Relaxed structures: P-62m Pd2Si(11-21) on I4/mmm HfH2(101)

2 cells of Pd2Si(11-21) on 11 of HfH2(101), with [11-2-6] along [1-5-1]; the film is strained by +3.3% and −4.9% in the plane and +0.4% along its normal. The learned potential PET-MAD placed the film on the substrate, for up to three pairs of terminations. DFT then relaxed up to 6 Å on each side of the interface, with the rest of the substrate held and the rest of the film rigid, and the same atoms of each slab alone.

The interface (88 H, 44 Hf, 60 Pd and 30 Si atoms), relaxed in r2SCAN+rVV10:
222
Lattice="-2.2304 -8.7769 0 11.191 -2.9256 0 0 0 35.84" pbc="T T F"
H 6.695 -10.287 7.108
H -1.241 -7.361 7.108
H 2.014 -7.361 7.108
H 5.269 -7.361 7.108
H 8.524 -7.361 7.108
H 0.588 -4.435 7.108
H 3.843 -4.435 7.108
H 7.097 -4.435 7.108
H 10.352 -4.435 7.108
H 2.416 -1.51 7.108
H 5.671 -1.51 7.108
Hf 1.84 -9.292 7.92
Hf 5.095 -9.292 7.92
Hf 8.35 -9.292 7.92
Hf 0.414 -6.366 7.92
Hf 3.669 -6.366 7.92
Hf 6.924 -6.366 7.92
Hf 10.179 -6.366 7.92
Hf 2.243 -3.441 7.92
Hf 5.497 -3.441 7.92
Hf 8.752 -3.441 7.92
Hf 0.816 -0.515 7.92
H 8.131 -11.191 8.605
H 0.194 -8.266 8.605
H 3.449 -8.266 8.605
H 6.704 -8.266 8.605
H -1.232 -5.34 8.605
H 2.023 -5.34 8.605
H 5.278 -5.34 8.605
H 8.533 -5.34 8.605
H 0.596 -2.415 8.605
H 3.851 -2.415 8.605
H 7.106 -2.415 8.605
H 1.609 -9.146 9.936
H 4.864 -9.146 9.936
H 8.119 -9.146 9.936
H 0.183 -6.221 9.936
H 3.438 -6.221 9.936
H 6.693 -6.221 9.936
H 9.948 -6.221 9.936
H 2.011 -3.295 9.936
H 5.266 -3.295 9.936
H 8.521 -3.295 9.936
H 0.585 -0.37 9.936
Hf 7.916 -11.054 10.672
Hf -0.02 -8.129 10.672
Hf 3.235 -8.129 10.672
Hf 6.49 -8.129 10.672
Hf 9.745 -8.129 10.672
Hf 1.809 -5.203 10.672
Hf 5.064 -5.203 10.672
Hf 8.318 -5.203 10.672
Hf 0.382 -2.277 10.672
Hf 3.637 -2.277 10.672
Hf 6.892 -2.277 10.672
H 3.039 -10.038 11.341
H 6.294 -10.038 11.341
H -1.643 -7.113 11.341
H 1.612 -7.113 11.341
H 4.867 -7.113 11.341
H 8.122 -7.113 11.341
H 0.186 -4.187 11.341
H 3.441 -4.187 11.341
H 6.696 -4.187 11.341
H 9.95 -4.187 11.341
H 2.014 -1.261 11.341
H 7.715 -10.91 12.716
H -0.23 -7.992 12.7
H 3.025 -7.977 12.709
H 6.285 -7.996 12.7
H 9.534 -7.994 12.711
H 1.593 -5.063 12.708
H 4.871 -5.087 12.705
H 8.13 -5.07 12.702
H 0.169 -2.154 12.703
H 6.683 -2.164 12.702
H 3.425 -2.143 12.693
Hf 2.823 -9.882 13.361
Hf 6.034 -9.892 13.371
Hf 9.339 -9.891 13.406
Hf 1.364 -6.952 13.383
Hf 4.654 -6.992 13.424
Hf 7.888 -6.963 13.384
Hf 6.499 -4.065 13.386
Hf -0.048 -4.048 13.393
Hf 3.216 -4.045 13.356
Hf 9.739 -4.036 13.38
Hf 1.769 -1.111 13.362
H 1.221 -8.892 14.037
H 7.721 -8.906 14.045
H 4.886 -3.05 14.014
H 4.452 -8.904 14.092
H 3.035 -5.985 14.069
H 6.301 -5.968 14.145
H 9.547 -5.973 14.079
H 1.627 -3.042 14.092
H 8.146 -3.028 14.107
H 0.181 -0.107 14.135
H -0.217 -5.958 14.153
H 2.792 -9.836 15.344
H 5.917 -9.827 15.397
H 1.264 -6.916 15.442
H 7.796 -6.88 15.442
H -0.1 -3.992 15.444
H 3.151 -4.018 15.37
H 6.443 -4.035 15.441
H 9.707 -3.979 15.419
H 1.685 -1.083 15.39
H 9.273 -9.826 15.452
H 4.568 -6.964 15.491
Hf 1.141 -8.911 16.095
Hf 7.554 -8.856 16.069
Hf 9.529 -5.864 16.133
Hf 4.827 -2.978 16.064
H 7.491 -10.794 16.164
Hf 2.942 -5.928 16.15
Hf 1.568 -2.999 16.21
Hf 8.089 -3.039 16.227
H 3.218 -2.032 16.172
Hf 6.155 -5.9 16.266
Hf 0.18 -0.049 16.292
H 2.764 -7.865 16.45
Hf -0.313 -5.904 16.381
H 1.35 -4.931 16.376
H 6.474 -2.038 16.441
Hf 4.369 -8.892 16.476
H 9.262 -7.78 16.497
H 4.586 -4.868 16.578
H -0.02 -1.984 16.58
H -0.396 -7.835 16.671
H 6.037 -7.841 16.708
H 7.883 -4.939 16.695
Si 4.504 -1.431 18.305
Si 6.177 -10.397 18.476
Pd 8.488 -9.756 18.465
Si 9.042 -7.445 18.49
Si 1.652 -5.281 18.541
Pd 3.526 -3.821 18.465
Pd 1.389 -7.831 18.647
Pd 8.044 -5.322 18.61
Pd -0.009 -3.381 18.604
Pd 2.063 -1.469 18.555
Pd 6.597 -7.696 18.717
Pd 3.867 -6.562 18.708
Pd 10.112 -3.62 18.665
Pd 6.284 -3.12 18.916
Pd 4.206 -9.166 19.178
Si 5.738 -5.396 19.348
Si -1.071 -8.286 19.358
Pd -0.428 -5.91 19.521
Si 2.149 -3.115 20.511
Si 9.621 -5.057 20.627
Si 6.66 -9.036 20.733
Pd 4.199 -1.652 20.749
Si 2.944 -7.893 20.797
Pd 8.486 -2.679 20.76
Pd 8.584 -7.5 20.934
Pd 1.952 -5.7 20.928
Pd 0.697 -1.143 21.141
Pd 8.733 -10.261 21.248
Pd 5.297 -6.998 21.227
Pd 4.316 -4.382 21.151
Pd 0.532 -8.082 21.299
Pd 7.257 -5.066 21.282
Pd 0.014 -3.716 21.6
Si 6.152 -3.004 21.696
Pd 4.518 -9.526 21.84
Si -0.558 -5.993 21.875
Pd 2.423 -3.338 23.042
Si 7.24 -6.683 23.079
Si 3.538 -5.694 23.068
Si 10.211 -2.829 23.064
Si 2.765 -0.877 23.072
Pd 6.963 -9.223 23.219
Pd 2.57 -8.066 23.239
Pd 9.326 -5.16 23.167
Pd 9.319 -7.887 23.601
Pd 1.132 -5.748 23.607
Pd 7.843 -2.822 23.607
Pd 4.838 -2.036 23.601
Pd -0.938 -7.577 23.658
Pd 5.773 -4.651 23.658
Pd 5.12 -7.251 24.117
Pd 0.639 -1.399 24.117
Si 4.54 -9.538 24.178
Si 0.059 -3.687 24.178
Si 8.565 -9.384 25.325
Si 1.102 -7.427 25.329
Si 7.813 -4.501 25.329
Si 4.084 -3.533 25.325
Pd 7.526 -7.019 25.569
Pd 3.125 -5.876 25.578
Pd 9.836 -2.951 25.578
Pd 3.046 -1.168 25.569
Pd 6.203 -9.409 25.937
Pd 3.166 -8.602 25.94
Pd 9.877 -5.677 25.94
Pd 1.723 -3.558 25.937
Pd -0.391 -5.357 26.011
Pd 6.32 -2.432 26.011
Pd -1.02 -7.971 26.376
Pd 5.691 -5.046 26.376
Si 5.125 -7.319 26.57
Si 0.644 -1.468 26.57
Pd 8.305 -9.307 27.796
Pd 1.386 -7.485 27.795
Pd 8.097 -4.559 27.795
Pd 3.825 -3.456 27.796
Si 6.258 -10.845 27.909
Si 2.457 -9.854 27.904
Si 9.168 -6.928 27.904
Si 1.778 -4.994 27.909
Pd 4.723 -8.907 28.277
Pd 6.778 -6.98 28.329
Pd 3.847 -6.22 28.331
Pd 10.557 -3.295 28.331
Pd 0.243 -3.056 28.277
Pd 2.297 -1.129 28.329
Si -0.963 -7.819 28.803
Pd -0.407 -5.601 28.794
Si 5.747 -4.893 28.803
Pd 6.304 -2.675 28.794

The strained slab of P-62m Pd2Si(11-21) alone (60 Pd and 30 Si atoms), relaxed in r2SCAN+rVV10:
90
Lattice="-2.2304 -8.7769 0 11.191 -2.9256 0 0 0 24" pbc="T T F"
Pd 8.083 -9.502 6.896
Pd 1.337 -7.744 6.893
Si 9.021 -7.059 6.865
Si 1.686 -5.142 6.861
Pd 8.048 -4.818 6.892
Pd 3.603 -3.651 6.896
Si 8.397 -2.217 6.861
Si 4.541 -1.208 6.865
Pd 4.605 -9.034 7.151
Pd 3.708 -6.411 7.232
Pd 10.418 -3.486 7.232
Pd 0.124 -3.183 7.151
Pd 6.644 -7.181 7.253
Pd 2.163 -1.329 7.253
Si -1.101 -8.026 7.401
Si 5.61 -5.1 7.4
Pd -0.523 -5.756 7.684
Pd 6.188 -2.83 7.684
Si 6.563 -9.054 8.808
Si 2.896 -8.101 8.802
Si 9.607 -5.176 8.802
Si 2.083 -3.203 8.808
Pd 8.559 -7.524 9.269
Pd 1.881 -5.779 9.263
Pd 8.592 -2.854 9.263
Pd 4.079 -1.673 9.269
Pd 8.745 -10.26 9.489
Pd 0.417 -8.099 9.493
Pd 7.128 -5.173 9.493
Pd 4.264 -4.409 9.489
Pd 5.088 -7.035 9.631
Pd 0.607 -1.183 9.63
Pd 4.47 -9.628 9.956
Pd -0.011 -3.777 9.956
Si -0.573 -6.026 10.118
Si 6.137 -3.1 10.118
Pd 6.868 -9.146 11.341
Pd 2.6 -8.034 11.348
Pd 9.31 -5.108 11.348
Pd 2.387 -3.295 11.341
Si 7.213 -6.675 11.359
Si 3.491 -5.702 11.359
Si 10.202 -2.776 11.359
Si 2.733 -0.824 11.359
Pd 9.289 -7.867 11.897
Pd 1.103 -5.727 11.903
Pd 7.813 -2.801 11.903
Pd 4.809 -2.016 11.897
Pd -0.967 -7.556 11.954
Pd 5.744 -4.631 11.954
Pd 5.09 -7.23 12.413
Pd 0.61 -1.379 12.413
Si 4.51 -9.518 12.474
Si 0.03 -3.667 12.474
Si 8.535 -9.363 13.621
Si 1.073 -7.406 13.625
Si 7.784 -4.481 13.625
Si 4.055 -3.512 13.621
Pd 7.496 -6.999 13.865
Pd 3.096 -5.856 13.874
Pd 9.806 -2.93 13.874
Pd 3.016 -1.148 13.865
Pd 6.174 -9.389 14.233
Pd 3.137 -8.582 14.236
Pd 9.847 -5.656 14.236
Pd 1.694 -3.537 14.233
Pd -0.42 -5.337 14.307
Pd 6.29 -2.411 14.307
Pd -1.049 -7.951 14.672
Pd 5.662 -5.026 14.672
Si 5.095 -7.298 14.866
Si 0.615 -1.447 14.866
Pd 8.276 -9.287 16.092
Pd 1.356 -7.465 16.091
Pd 8.067 -4.539 16.091
Pd 3.796 -3.435 16.092
Si 6.229 -10.824 16.204
Si 2.428 -9.833 16.2
Si 9.139 -6.908 16.2
Si 1.749 -4.973 16.204
Pd 4.694 -8.886 16.573
Pd 6.748 -6.96 16.625
Pd 3.817 -6.2 16.626
Pd 10.528 -3.274 16.626
Pd 0.214 -3.035 16.573
Pd 2.268 -1.109 16.625
Si -0.993 -7.799 17.099
Pd -0.436 -5.58 17.09
Si 5.718 -4.873 17.099
Pd 6.275 -2.655 17.09
